Relaxed structures: Os(0001) on LiTaO3(10−10) (lithium niobate structure)

The metal film is strained to fit the substrate, and the learned potential PET-MAD placed it. DFT then relaxed the substrate's upper half and the film's two nearest planes, with the rest of the film rigid.

The substrate's slab alone (12 Li, 36 O and 12 Ta atoms), relaxed in r2SCAN+rVV10:
60
Lattice="-1.7823 4.7951 0 -12.9007 -4.7951 0 0 0 28.1866" pbc="T T F"
O -6.363 -1.895 5.5
O -14.288 -0.325 5.5
Li -4.537 -1.643 6.149
Li -12.741 0.679 6.149
O -10.917 -2.257 6.429
O -5.072 1.772 6.428
O -9.426 0.166 6.499
O -2.361 0.91 6.499
Ta -0.813 -0.091 6.781
Ta -8.908 1.935 6.781
Ta -10.369 -1.19 7.727
Ta -3.961 1.321 7.727
O -8.408 -1.944 7.792
O -2.968 3.173 7.793
O -12.737 -3.861 8.012
O -4.291 -0.567 7.999
O -11.852 0.025 8
O -7.499 1.798 8.011
Li -7.583 -0.162 8.21
Li -1.18 2.362 8.211
O -10.741 -2.365 9.244
O -5.011 1.967 9.244
O -9.138 0.026 9.415
O -2.234 1.204 9.415
Ta -11.43 -4.249 9.463
Li -8.635 -3.21 9.463
Ta -4.98 -1.851 9.463
Li -2.185 -0.812 9.463
O -13.529 -1.327 9.662
O -6.443 -0.639 9.662
O -12.709 -3.586 10.748
Li -11.62 -1.556 10.656
Li -5.148 0.78 10.656
O -7.298 1.607 10.748
O -3.984 -0.785 10.821
O -11.762 0.39 10.821
Ta -8.058 -0.265 10.881
Ta -1.607 2.13 10.881
O -8.454 -2.149 11.056
O -3.137 3.299 11.056
O -13.642 -1.355 12.329
O -6.547 -0.692 12.328
O -9.203 0.368 12.344
O -2.06 0.903 12.345
O -10.871 -2.368 12.429
O -5.109 1.885 12.428
Ta -9.125 -3.37 12.496
Ta -4.443 3.784 12.497
Li -0.188 0.143 13.179
Li -8.286 2.166 13.179
Ta -12.226 -1.643 13.454
Ta -5.662 0.451 13.454
O -8.378 -2.288 13.758
O -3.172 3.453 13.759
O -4.081 -0.508 13.857
O -11.653 0.116 13.857
Li -8.45 -0.427 14.068
Li -2.012 2.001 14.068
O -12.973 -2.928 14.502
O -7.067 0.936 14.501

The substrate's slab alone (12 Li, 36 O and 12 Ta atoms), relaxed in r2SCAN+rVV10:
60
Lattice="-1.7823 4.7951 0 -12.9007 -4.7951 0 0 0 28.1866" pbc="T T F"
O -6.363 -1.895 5.5
O -14.288 -0.325 5.5
Li -4.537 -1.643 6.149
Li -12.741 0.679 6.149
O -10.917 -2.257 6.429
O -5.072 1.772 6.428
O -9.426 0.166 6.499
O -2.361 0.91 6.499
Ta -0.813 -0.091 6.781
Ta -8.908 1.935 6.781
Ta -10.369 -1.19 7.727
Ta -3.961 1.321 7.727
O -8.408 -1.944 7.792
O -2.968 3.173 7.793
O -12.737 -3.861 8.012
O -4.291 -0.567 7.999
O -11.852 0.025 8
O -7.499 1.798 8.011
Li -7.583 -0.162 8.21
Li -1.18 2.362 8.211
O -10.741 -2.365 9.244
O -5.011 1.967 9.244
O -9.138 0.026 9.415
O -2.234 1.204 9.415
Ta -11.43 -4.249 9.463
Li -8.635 -3.21 9.463
Ta -4.98 -1.851 9.463
Li -2.185 -0.812 9.463
O -13.529 -1.327 9.662
O -6.443 -0.639 9.662
Li -11.674 -1.57 10.706
Li -5.192 0.761 10.702
O -12.727 -3.632 10.765
O -3.986 -0.806 10.825
O -11.777 0.404 10.825
O -7.34 1.631 10.765
Ta -8.08 -0.275 10.891
Ta -1.63 2.123 10.891
O -8.395 -2.165 11.079
O -3.101 3.35 11.079
O -13.569 -1.419 12.306
O -6.535 -0.599 12.304
Li -0.165 -0.029 12.294
O -9.207 0.374 12.329
O -2.063 0.898 12.33
Li -8.379 2.31 12.291
O -5.217 1.925 12.55
Ta -9.159 -3.37 12.561
O -10.934 -2.487 12.559
Ta -4.467 3.762 12.56
Ta -12.238 -1.608 13.565
Ta -5.648 0.413 13.561
O -8.404 -2.233 13.729
O -3.15 3.402 13.729
O -4.016 -0.463 13.916
O -11.562 0.115 13.915
Li -8.424 -0.396 14.187
Li -1.97 1.998 14.19
O -13.037 -2.606 14.806
O -6.907 0.662 14.798

The strained film alone (48 Os atoms), relaxed in r2SCAN+rVV10:
48
Lattice="-1.7823 4.7951 0 -12.9007 -4.7951 0 0 0 28.1866" pbc="T T F"
Os -9.454 -2.767 16.892
Os -12.05 -2.367 16.892
Os -5.154 -1.168 16.892
Os -7.75 -0.769 16.892
Os -10.345 -0.369 16.892
Os -12.941 0.031 16.892
Os -0.854 0.43 16.892
Os -3.45 0.83 16.892
Os -6.045 1.229 16.892
Os -8.641 1.629 16.892
Os -1.745 2.828 16.892
Os -4.341 3.227 16.892
Os -10.875 -3.295 19.051
Os -13.471 -2.895 19.051
Os -6.575 -1.696 19.051
Os -9.171 -1.297 19.051
Os -11.767 -0.897 19.051
Os -14.362 -0.498 19.051
Os -2.275 -0.098 19.051
Os -4.871 0.302 19.051
Os -7.466 0.701 19.051
Os -10.062 1.101 19.051
Os -3.166 2.3 19.051
Os -5.762 2.699 19.051
Os -9.458 -2.768 21.262
Os -12.054 -2.369 21.262
Os -5.158 -1.17 21.262
Os -7.754 -0.77 21.262
Os -10.349 -0.37 21.262
Os -12.945 0.029 21.262
Os -0.858 0.429 21.262
Os -3.453 0.828 21.262
Os -6.049 1.228 21.262
Os -8.645 1.627 21.262
Os -1.749 2.826 21.262
Os -4.345 3.226 21.262
Os -10.892 -3.301 23.418
Os -13.487 -2.901 23.418
Os -6.591 -1.702 23.418
Os -9.187 -1.303 23.418
Os -11.783 -0.903 23.418
Os -14.378 -0.504 23.418
Os -2.291 -0.104 23.418
Os -4.887 0.295 23.418
Os -7.483 0.695 23.418
Os -10.078 1.095 23.418
Os -3.182 2.293 23.418
Os -5.778 2.693 23.418
